Relaxed crystal structures

Y3UOs4 (Im-3m), relaxed in r2SCAN:
{"group": "Im-3m", "cell": {"a": 6.787}, "sites": [["Y", "6b", 0, 0.5, 0.5], ["U", "2a", 0, 0, 0], ["Os", "8c", 0.25, 0.25, 0.25]]}

Pa4UOs3 (Im-3m), relaxed in r2SCAN:
{"group": "Im-3m", "cell": {"a": 6.882}, "sites": [["U", "2a", 0, 0, 0], ["Os", "6b", 0, 0.5, 0.5], ["Pa", "8c", 0.25, 0.25, 0.25]]}

ThUOs6B2 (Fm-3m), relaxed in r2SCAN:
{"group": "Fm-3m", "cell": {"a": 8.452}, "sites": [["U", "4a", 0, 0, 0], ["Th", "4b", 0.5, 0.5, 0.5], ["Os", "24d", 0, 0.25, 0.25], ["B", "8c", 0.25, 0.25, 0.25]]}
